Relaxed crystal structures

NaSrSnNbO6 (F-43m), relaxed in r2SCAN:
{"group": "F-43m", "cell": {"a": 8.012}, "sites": [["Na", "4a", 0, 0, 0], ["Sr", "4b", 0.5, 0.5, 0.5], ["Sn", "4c", 0.25, 0.25, 0.25], ["Nb", "4d", 0.75, 0.75, 0.75], ["O", "24g", 0.504, 0.25, 0.25]]}

Sr4Nb2O9 (P63/m), relaxed in r2SCAN:
{"group": "P6_3/m", "cell": {"a": 5.883, "c": 15.692}, "sites": [["Sr", "2a", 0, 0, 0.25], ["Sr", "2b", 0, 0, 0], ["Sr", "4f", "1/3", "2/3", 0.1389], ["Nb", "4f", "1/3", "2/3", 0.6542], ["O", "6h", 0.448, 0.0374, 0.25], ["O", "12i", 0.0826, 0.3501, 0.6032]]}

SrCaLaNbO6 (Pc), relaxed in r2SCAN:
{"group": "Pc", "cell": {"a": 5.754, "b": 5.951, "c": 10.046, "beta": 124.94}, "sites": [["Sr", "2a", 0.26, 0.7953, 0.75], ["La", "2a", 0.7399, 0.6958, 0.2547], ["Ca", "2a", -0.0015, 0.7555, 0.0005], ["Nb", "2a", 0.4982, 0.7521, 0.5001], ["O", "2a", 0.1546, 0.7883, 0.2688], ["O", "2a", 0.8182, 0.7072, 0.7295], ["O", "2a", 0.2648, 0.4385, 0.042], ["O", "2a", 0.7279, 0.0695, 0.9449], ["O", "2a", 0.3882, 0.963, 0.0584], ["O", "2a", 0.6298, 0.5174, 0.9402]]}

SrNb2O4 (Pbcm), relaxed in HSEsol:
{"group": "Pbcm", "cell": {"a": 5.036, "b": 12.388, "c": 5.816}, "sites": [["Sr", "4d", 0.1984, 0.0037, 0.25], ["Nb", "4c", 0.3452, 0.25, 0], ["Nb", "4d", 0.1573, 0.7473, 0.25], ["O", "4d", 0.4883, 0.6464, 0.25], ["O", "4d", 0.4883, 0.8506, 0.25], ["O", "8e", 0.0091, 0.1447, 0.5044]]}
